Relaxed structures: Pm-3m LuMg(100) on Fm-3m CaS(100)

5 cells of LuMg(100) on 4 of CaS(100), with [02-1] along [011]; the film is strained by −3.1% and −3.1% in the plane and +3.7% along its normal. The learned potential PET-MAD placed the film on the substrate, for up to three pairs of terminations. DFT then relaxed up to 6 Å on each side of the interface, with the rest of the substrate held and the rest of the film rigid, and the same atoms of each slab alone.

The interface (28 Ca, 20 Lu, 20 Mg and 28 S atoms), relaxed in r2SCAN+rVV10:
96
Lattice="8.0386 0 0 0 8.0386 0 0 0 48" pbc="T T F"
S 2.013 2.008 7.325
S 6.032 2.008 7.325
S 2.013 6.027 7.325
S 6.032 6.027 7.325
Ca 0.003 4.017 7.406
Ca 4.023 4.017 7.406
Ca 0.003 8.036 7.406
Ca 4.023 8.036 7.406
S 0 -0.001 10.199
S 4.02 -0.001 10.199
Ca 2.012 2.009 10.165
Ca 6.031 2.009 10.165
S 0 4.019 10.199
S 4.02 4.019 10.199
Ca 2.012 6.028 10.165
Ca 6.031 6.028 10.165
Ca 0 0 13.022
Ca 4.019 0 13.022
S 2.01 2.01 13.022
S 6.029 2.01 13.022
Ca 0 4.019 13.022
Ca 4.019 4.019 13.022
S 2.01 6.029 13.022
S 6.029 6.029 13.022
S 0 0 15.864
S 4.019 0 15.864
Ca 2.01 2.01 15.864
Ca 6.029 2.01 15.864
S 0 4.019 15.864
S 4.019 4.019 15.864
Ca 2.01 6.029 15.864
Ca 6.029 6.029 15.864
Ca 0 0 18.706
Ca 4.019 0 18.706
S 2.01 2.01 18.706
S 6.029 2.01 18.706
Ca 0 4.019 18.706
Ca 4.019 4.019 18.706
S 2.01 6.029 18.706
S 6.029 6.029 18.706
S 4.018 0.002 21.515
S 8.037 0.002 21.524
Ca 2.001 2.009 21.53
Ca 6.024 2.019 21.53
S 4.018 4.022 21.524
Ca 2.011 6.024 21.531
Ca 6.035 6.035 21.53
S 8.037 4.022 21.583
Ca 4.017 0.004 24.292
Ca 8.037 0.004 24.281
Ca 4.017 4.024 24.28
S 1.985 1.936 24.389
S 5.948 2.036 24.39
Ca 8.036 4.023 24.449
S 2.085 6.01 24.39
S 6.049 6.111 24.389
Lu 1.729 1.384 27.039
Lu 5.393 2.295 27.038
Lu 2.641 5.754 27.039
Lu 6.3 6.665 27.038
Lu 8.036 4.026 27.998
Mg 4.016 0.007 29.016
Mg 7.279 1.329 29.243
Mg 2.694 3.269 29.245
Mg 5.339 4.779 29.245
Mg 0.751 6.724 29.241
Lu 1.682 0.925 31.219
Lu 4.935 2.338 31.22
Lu 8.035 4.025 31.224
Lu 3.095 5.713 31.216
Lu 6.349 7.125 31.218
Mg 4.016 0.006 33.173
Mg 7.231 1.614 33.173
Mg 2.408 3.221 33.173
Mg 5.623 4.829 33.173
Mg 0.8 6.437 33.173
Lu 1.604 0.81 35.096
Lu 4.82 2.417 35.096
Lu 8.035 4.025 35.096
Lu 3.212 5.633 35.096
Lu 6.427 7.241 35.096
Mg 4.019 0.005 36.974
Mg 7.234 1.613 36.974
Mg 2.411 3.221 36.974
Mg 5.627 4.828 36.974
Mg 0.804 6.436 36.974
Lu 1.607 0.81 38.89
Lu 4.823 2.417 38.89
Lu 0 4.025 38.89
Lu 3.215 5.633 38.89
Lu 6.431 7.241 38.89
Mg 4.019 0.005 40.869
Mg 7.234 1.613 40.869
Mg 2.411 3.221 40.869
Mg 5.627 4.829 40.869
Mg 0.803 6.436 40.869

The strained slab of Pm-3m LuMg(100) alone (20 Lu and 20 Mg atoms), relaxed in r2SCAN+rVV10:
40
Lattice="8.0386 0 0 0 8.0386 0 0 0 26.88" pbc="T T F"
Lu 1.602 0.804 6.772
Lu 4.818 2.412 6.772
Lu 8.033 4.02 6.772
Lu 3.21 5.628 6.772
Lu 6.425 7.235 6.772
Mg 4.013 0.001 8.607
Mg 7.229 1.609 8.607
Mg 2.406 3.216 8.607
Mg 5.621 4.824 8.607
Mg 0.798 6.432 8.607
Lu 1.602 0.804 10.472
Lu 4.817 2.412 10.472
Lu 8.033 4.02 10.472
Lu 3.209 5.628 10.472
Lu 6.425 7.235 10.472
Mg 4.013 0.001 12.429
Mg 7.229 1.608 12.429
Mg 2.405 3.216 12.429
Mg 5.621 4.824 12.429
Mg 0.798 6.431 12.429
Lu 1.601 0.804 14.351
Lu 4.817 2.412 14.351
Lu 8.032 4.02 14.351
Lu 3.209 5.628 14.351
Lu 6.425 7.235 14.351
Mg 4.016 0 16.23
Mg 7.232 1.608 16.23
Mg 2.409 3.215 16.23
Mg 5.624 4.823 16.23
Mg 0.801 6.431 16.23
Lu 1.605 0.804 18.146
Lu 4.82 2.412 18.146
Lu 8.036 4.02 18.146
Lu 3.212 5.628 18.146
Lu 6.428 7.235 18.146
Mg 4.016 0 20.125
Mg 7.232 1.608 20.125
Mg 2.409 3.215 20.125
Mg 5.624 4.823 20.125
Mg 0.801 6.431 20.125

The interface (28 Ca, 20 Lu, 20 Mg and 28 S atoms), relaxed in r2SCAN+rVV10:
96
Lattice="8.0386 0 0 0 8.0386 0 0 0 48" pbc="T T F"
S 2.013 2.008 7.423
S 6.032 2.008 7.423
S 2.013 6.027 7.423
S 6.032 6.027 7.423
Ca 0.003 4.017 7.505
Ca 4.023 4.017 7.505
Ca 0.003 8.036 7.505
Ca 4.023 8.036 7.505
S 0 -0.001 10.298
S 4.02 -0.001 10.298
Ca 2.012 2.009 10.263
Ca 6.031 2.009 10.263
S 0 4.019 10.298
S 4.02 4.019 10.298
Ca 2.012 6.028 10.263
Ca 6.031 6.028 10.263
Ca 0 0 13.121
Ca 4.019 0 13.121
S 2.01 2.01 13.121
S 6.029 2.01 13.121
Ca 0 4.019 13.121
Ca 4.019 4.019 13.121
S 2.01 6.029 13.121
S 6.029 6.029 13.121
S 0 0 15.963
S 4.019 0 15.963
Ca 2.01 2.01 15.963
Ca 6.029 2.01 15.963
S 0 4.019 15.963
S 4.019 4.019 15.963
Ca 2.01 6.029 15.963
Ca 6.029 6.029 15.963
Ca 0 0 18.805
Ca 4.019 0 18.805
S 2.01 2.01 18.805
S 6.029 2.01 18.805
Ca 0 4.019 18.805
Ca 4.019 4.019 18.805
S 2.01 6.029 18.805
S 6.029 6.029 18.805
S 0.001 0 21.628
S 4.02 0 21.629
Ca 2.009 1.999 21.629
Ca 6.019 2.011 21.629
S 0 4.02 21.642
S 4.02 4.02 21.627
Ca 2.021 6.029 21.63
Ca 6.03 6.04 21.629
Ca 0.002 0.001 24.413
Ca 0 4.02 24.439
Ca 4.02 4.02 24.41
Ca 4.021 0.001 24.462
S 1.978 1.953 24.464
S 5.972 2.044 24.464
S 2.069 5.997 24.465
S 6.063 6.089 24.464
Mg 1.794 1.251 27.053
Mg 5.269 2.238 27.053
Mg 2.787 5.811 27.056
Mg 6.255 6.803 27.055
Mg 0.008 4.028 27.647
Lu 4.026 0.008 29.17
Lu 7.319 1.526 29.321
Lu 2.509 3.299 29.323
Lu 5.544 4.752 29.321
Lu 0.733 6.53 29.32
Mg 0.007 4.028 31.212
Mg 1.676 0.824 31.272
Mg 4.843 2.357 31.272
Mg 3.209 5.697 31.271
Mg 6.376 7.23 31.271
Lu 4.026 0.008 33.201
Lu 7.241 1.615 33.201
Lu 2.418 3.223 33.201
Lu 5.634 4.831 33.201
Lu 0.81 6.439 33.201
Mg 1.614 0.812 35.124
Mg 4.83 2.419 35.124
Mg 0.006 4.027 35.124
Mg 3.222 5.635 35.124
Mg 6.437 7.242 35.124
Lu 4.024 0.008 37.008
Lu 7.239 1.616 37.008
Lu 2.416 3.224 37.008
Lu 5.632 4.831 37.008
Lu 0.809 6.439 37.008
Mg 1.619 0.816 38.899
Mg 4.834 2.423 38.899
Mg 0.011 4.031 38.899
Mg 3.226 5.639 38.899
Mg 6.442 7.246 38.899
Lu 4.031 0.01 40.798
Lu 7.246 1.617 40.798
Lu 2.423 3.225 40.798
Lu 5.639 4.833 40.798
Lu 0.815 6.441 40.798

The strained slab of Pm-3m LuMg(100) alone (20 Lu and 20 Mg atoms), relaxed in r2SCAN+rVV10:
40
Lattice="8.0386 0 0 0 8.0386 0 0 0 26.88" pbc="T T F"
Mg 1.617 0.82 6.598
Mg 4.832 2.428 6.598
Mg 0.009 4.036 6.598
Mg 3.224 5.643 6.598
Mg 6.44 7.251 6.598
Lu 4.028 0.017 8.664
Lu 7.244 1.624 8.664
Lu 2.421 3.232 8.664
Lu 5.636 4.84 8.664
Lu 0.813 6.447 8.664
Mg 1.617 0.82 10.614
Mg 4.832 2.428 10.614
Mg 0.009 4.036 10.613
Mg 3.224 5.644 10.614
Mg 6.44 7.251 10.614
Lu 4.028 0.017 12.524
Lu 7.243 1.624 12.524
Lu 2.42 3.232 12.524
Lu 5.636 4.84 12.524
Lu 0.812 6.447 12.524
Mg 1.616 0.821 14.447
Mg 4.832 2.428 14.447
Mg 0.009 4.036 14.447
Mg 3.224 5.644 14.447
Mg 6.439 7.251 14.447
Lu 4.026 0.017 16.331
Lu 7.242 1.625 16.331
Lu 2.418 3.232 16.331
Lu 5.634 4.84 16.331
Lu 0.811 6.448 16.331
Mg 1.62 0.825 18.222
Mg 4.836 2.432 18.222
Mg 0.013 4.04 18.222
Mg 3.228 5.648 18.222
Mg 6.444 7.255 18.222
Lu 4.033 0.019 20.121
Lu 7.248 1.626 20.121
Lu 2.425 3.234 20.121
Lu 5.641 4.842 20.121
Lu 0.817 6.449 20.121
